Relaxed structures: Amm2 KNbO3(100) on F-43m InP(100)

2 cells of KNbO3(100) on 2 of InP(100), with [001] along [001]; the film is strained by +3.6% and +3.2% in the plane and −2.0% along its normal. The learned potential PET-MAD placed the film on the substrate, for up to three pairs of terminations. DFT then relaxed up to 6 Å on each side of the interface, with the rest of the substrate held and the rest of the film rigid, and the same atoms of each slab alone.

The interface (16 In, 10 K, 10 Nb, 30 O and 16 P atoms), relaxed in r2SCAN+rVV10:
82
Lattice="4.162 4.162 0 -4.162 4.162 0 0 0 57.6" pbc="T T F"
In -0.001 0.005 7.247
P 0.001 2.387 7.454
P 0.001 5.946 7.452
In -2.08 6.242 9.007
In 2.078 6.242 9.008
P -2.088 4.161 10.495
P 2.088 4.16 10.496
In 0 0 11.959
In 0 4.162 11.959
P 0 2.081 13.43
P 0 6.243 13.43
In -2.081 2.081 14.902
In 2.081 2.081 14.902
P -2.081 4.162 16.373
P 2.081 4.162 16.373
In 0 0 17.845
In 0 4.162 17.845
P 0 2.081 19.316
P 0 6.243 19.316
In -2.081 2.081 20.788
In 2.081 2.081 20.788
P -2.081 4.162 22.259
P 2.081 4.162 22.259
In 0 0 23.731
In 0 4.162 23.731
P -0.007 2.093 25.204
P 0.007 6.235 25.196
In -2.089 2.125 26.692
In -2.077 6.232 26.664
P 2.408 4.17 28.144
P -2.337 4.192 28.302
In 0.057 4.141 28.747
K -1.581 6.575 30.767
O 0.3 4.402 30.904
O 0.472 2.258 32.717
O 2.536 4.463 32.679
Nb 0.653 4.688 32.66
O 0.442 6.575 32.695
O -1.762 4.503 32.768
Nb -3.586 4.597 32.894
K -1.498 2.525 34.665
O -3.768 4.448 34.745
O 0.435 4.46 34.727
K -1.534 6.666 34.7
O 0.5 2.368 36.686
O -1.666 4.536 36.685
O 2.496 4.536 36.685
Nb -3.503 4.694 36.684
Nb 0.659 4.694 36.684
O 0.5 6.53 36.686
K -1.514 2.521 38.629
O -3.753 4.445 38.629
O 0.41 4.445 38.629
K -1.514 6.683 38.629
O 0.5 2.368 40.573
O -1.666 4.536 40.572
O 2.496 4.536 40.572
Nb -3.503 4.694 40.572
Nb 0.659 4.694 40.572
O 0.5 6.53 40.573
K -1.514 2.521 42.516
O -3.753 4.445 42.516
O 0.41 4.445 42.516
K -1.514 6.683 42.516
O 0.5 2.368 44.46
O -1.666 4.536 44.459
O 2.496 4.536 44.459
Nb -3.503 4.694 44.459
Nb 0.659 4.694 44.459
O 0.5 6.53 44.46
O 0.405 4.436 46.395
O -3.732 4.465 46.398
K -1.541 2.492 46.451
K -1.514 6.681 46.481
Nb 0.55 4.582 48.239
O 0.423 2.433 48.507
O -1.598 4.455 48.502
O 2.374 4.495 48.465
O 0.463 6.404 48.466
Nb -3.511 4.684 48.568
O -3.777 4.412 50.289
K -1.63 2.405 50.363

The strained slab of Amm2 KNbO3(100) alone (10 K, 10 Nb and 30 O atoms), relaxed in r2SCAN+rVV10:
50
Lattice="4.162 4.162 0 -4.162 4.162 0 0 0 33.6" pbc="T T F"
K -1.637 6.573 7.028
O 0.382 4.422 7.086
Nb 0.648 4.692 8.81
O 0.463 2.262 8.907
O -1.781 4.507 8.906
O 2.564 4.466 8.858
O 0.421 6.608 8.855
Nb -3.612 4.593 9.13
K -1.5 2.543 10.889
K -1.535 6.673 10.93
O -3.749 4.455 10.969
O 0.436 4.48 10.959
O 0.505 2.383 12.915
O -1.661 4.551 12.913
O 2.501 4.551 12.913
Nb -3.498 4.709 12.913
Nb 0.664 4.709 12.913
O 0.505 6.545 12.915
K -1.508 2.537 14.858
O -3.747 4.46 14.858
O 0.415 4.46 14.858
K -1.508 6.699 14.858
O 0.505 2.383 16.802
O -1.661 4.551 16.8
O 2.501 4.551 16.8
Nb -3.498 4.709 16.8
Nb 0.664 4.709 16.8
O 0.505 6.545 16.802
K -1.508 2.537 18.745
O -3.747 4.46 18.745
O 0.415 4.46 18.745
K -1.508 6.699 18.745
O 0.505 2.383 20.689
O -1.661 4.551 20.687
O 2.501 4.551 20.687
Nb -3.498 4.709 20.687
Nb 0.664 4.709 20.687
O 0.505 6.545 20.689
O -3.727 4.481 22.626
O 0.41 4.451 22.623
K -1.535 2.507 22.68
K -1.509 6.697 22.71
Nb 0.555 4.597 24.468
O 0.429 2.448 24.736
O -1.592 4.47 24.731
O 2.38 4.51 24.694
O 0.468 6.42 24.694
Nb -3.506 4.699 24.796
O -3.772 4.427 26.517
K -1.625 2.421 26.592

The interface (16 In, 10 K, 10 Nb, 30 O and 16 P atoms), relaxed in r2SCAN+rVV10:
82
Lattice="4.162 4.162 0 -4.162 4.162 0 0 0 57.6" pbc="T T F"
P 0.004 6.188 6.852
In -1.606 6.25 8.674
In 1.603 6.253 8.684
P -2.086 4.17 10.086
P 2.081 4.167 10.082
In -0.003 0.025 11.581
In -0.002 4.137 11.577
P 0 2.081 13.045
P 0 6.243 13.045
In -2.081 2.081 14.517
In 2.081 2.081 14.517
P -2.081 4.162 15.988
P 2.081 4.162 15.988
In 0 0 17.46
In 0 4.162 17.46
P 0 2.081 18.931
P 0 6.243 18.931
In -2.081 2.081 20.403
In 2.081 2.081 20.403
P -2.081 4.162 21.874
P 2.081 4.162 21.874
In 0 0 23.346
In 0 4.162 23.346
P 0 2.081 24.817
P 0 6.243 24.817
In 2.088 2.143 26.278
In 2.074 6.188 26.307
P -1.918 4.176 27.707
P 1.919 4.135 27.855
In 0.062 0.426 28.785
In -0.192 4.077 29.644
P -0.326 1.847 30.685
O 0.086 5.389 31.211
K 2.437 3.361 31.408
Nb 0.398 5.668 33.115
O 0.224 7.535 33.117
Nb 0.358 1.513 33.248
O 0.256 3.346 33.248
O -1.984 5.532 33.178
O 2.226 5.466 33.218
O 0.114 1.249 35.139
K -1.796 3.525 35.084
K 2.385 3.51 35.138
O 0.13 5.477 35.109
Nb 0.368 1.522 37.07
O 0.209 3.358 37.072
O -1.957 5.526 37.07
O 2.205 5.526 37.07
Nb 0.368 5.684 37.07
O 0.209 7.52 37.072
O 0.119 1.273 39.015
K -1.804 3.512 39.015
K 2.358 3.511 39.015
O 0.119 5.435 39.015
Nb 0.368 1.522 40.957
O 0.209 3.358 40.959
O -1.957 5.526 40.957
O 2.205 5.526 40.957
Nb 0.368 5.684 40.957
O 0.209 7.52 40.959
O 0.119 1.273 42.902
K -1.804 3.512 42.902
K 2.358 3.511 42.902
O 0.119 5.435 42.902
Nb 0.368 1.522 44.844
O 0.209 3.358 44.846
O -1.957 5.526 44.844
O 2.205 5.526 44.844
Nb 0.368 5.684 44.844
O 0.209 7.52 44.846
O 0.14 1.293 46.783
K -1.831 3.482 46.837
O 0.114 5.426 46.78
K 2.357 3.509 46.867
Nb 0.259 5.572 48.625
O 0.133 3.423 48.893
O -1.888 5.445 48.888
O 2.084 5.485 48.85
O 0.173 7.394 48.851
Nb 0.36 1.512 48.953
O 0.094 1.24 50.674
K -1.92 3.396 50.749
